Relaxed crystal structures

BaSrHfSnO6 (F-43m), relaxed in r2SCAN:
{"group": "F-43m", "cell": {"a": 8.242}, "sites": [["Ba", "4a", 0, 0, 0], ["Sr", "4b", 0.5, 0.5, 0.5], ["Hf", "4c", 0.25, 0.25, 0.25], ["Sn", "4d", 0.75, 0.75, 0.75], ["O", "24g", -0.0007, 0.25, 0.25]]}

BaSrYTaO6 (Pc), relaxed in r2SCAN:
{"group": "Pn", "cell": {"a": 5.917, "b": 5.928, "c": 8.336, "beta": 89.74}, "sites": [["Ba", "2a", 0.995, 0.7575, 0.25], ["Sr", "2a", 0.0066, 0.7192, 0.7506], ["Y", "2a", 0.4976, 0.7551, -0.0004], ["Ta", "2a", -0.0031, 0.2486, 0.001], ["O", "2a", 0.0735, 0.2433, 0.2348], ["O", "2a", 0.9449, 0.2675, 0.7656], ["O", "2a", 0.7336, 0.0447, 0.039], ["O", "2a", 0.2445, 0.4747, 0.9716], ["O", "2a", 0.1996, 0.9862, 0.9619], ["O", "2a", 0.7745, 0.5017, 0.0324]]}

BaSrOI2 (C2/m), relaxed in r2SCAN:
{"group": "I2/m", "cell": {"a": 7.609, "b": 6.648, "c": 13.637, "beta": 94.49}, "sites": [["Sr", "4i", 0.1833, 0, 0.0854], ["Ba", "4i", 0.8439, 0.5, 0.0975], ["O", "4g", 0, 0.243, 0], ["I", "4i", 0.1588, 0, 0.3369], ["I", "4i", 0.8515, 0.5, 0.3613]]}

BaSrOCl2 (C2/m), relaxed in r2SCAN:
{"group": "I2/m", "cell": {"a": 7.058, "b": 6.351, "c": 12.031, "beta": 92.57}, "sites": [["Sr", "4i", 0.2002, 0, 0.0943], ["Ba", "4i", 0.8095, 0.5, 0.1035], ["O", "4g", 0, 0.245, 0], ["Cl", "4i", 0.148, 0, 0.3397], ["Cl", "4i", 0.8696, 0.5, 0.3657]]}

Cs2BaSrBr6 (P21/c), relaxed in r2SCAN:
{"group": "P2_1/n", "cell": {"a": 8.308, "b": 8.706, "c": 11.99, "beta": 89.76}, "sites": [["Cs", "4e", 0.9783, 0.0665, 0.2494], ["Ba", "2b", 0.5, 0, 0], ["Sr", "2c", 0, 0.5, 0], ["Br", "4e", 0.0935, 0.4739, 0.2431], ["Br", "4e", 0.7047, 0.3042, 0.048], ["Br", "4e", 0.1912, 0.2084, 0.9505]]}

Cs2BaSrI6 (P21/c), relaxed in r2SCAN:
{"group": "P2_1/n", "cell": {"a": 8.769, "b": 9.398, "c": 12.836, "beta": 89.71}, "sites": [["Cs", "4e", 0.9699, 0.0815, 0.2488], ["Ba", "2b", 0.5, 0, 0], ["Sr", "2c", 0, 0.5, 0], ["I", "4e", 0.102, 0.4755, 0.2436], ["I", "4e", 0.6941, 0.3104, 0.0507], ["I", "4e", 0.1824, 0.2016, 0.9483]]}

BaSrSF2 (P3m1), relaxed in r2SCAN:
{"group": "P3m1", "cell": {"a": 4.304, "c": 7.115}, "sites": [["S", "1a", 0, 0, 0], ["Sr", "1b", "1/3", "2/3", 0.2431], ["Ba", "1c", "2/3", "1/3", 0.7296], ["F", "1c", "2/3", "1/3", 0.3553], ["F", "1b", "1/3", "2/3", 0.5916]]}

BaSrSF2 (I4mm), relaxed in r2SCAN:
{"group": "I4mm", "cell": {"a": 4.001, "c": 13.291}, "sites": [["S", "2a", 0, 0, 0], ["Sr", "2a", 0, 0, 0.6312], ["Ba", "2a", 0, 0, 0.3642], ["F", "4b", 0, 0.5, 0.2376]]}

BaSrSF2 (P3m1), relaxed in r2SCAN:
{"group": "P3m1", "cell": {"a": 4.304, "c": 14.203}, "sites": [["Ba", "1a", 0, 0, 0], ["S", "1c", "2/3", "1/3", 0.1361], ["Sr", "1b", "1/3", "2/3", 0.2578], ["F", "1a", 0, 0, 0.3136], ["F", "1b", "1/3", "2/3", 0.4313], ["Sr", "1a", 0, 0, 0.4855], ["F", "1c", "2/3", "1/3", 0.5378], ["F", "1a", 0, 0, 0.6599], ["Ba", "1c", "2/3", "1/3", 0.7272], ["S", "1b", "1/3", "2/3", 0.8632]]}

BaSrSF2 (Amm2), relaxed in r2SCAN:
{"group": "Amm2", "cell": {"a": 4.331, "b": 4.083, "c": 13.08}, "sites": [["Ba", "2a", 0, 0, 0.129], ["Sr", "2b", 0.5, 0, 0.4062], ["S", "2b", 0.5, 0, 0.7368], ["F", "2a", 0, 0, 0.4874], ["F", "2b", 0.5, 0, 0.0074]]}
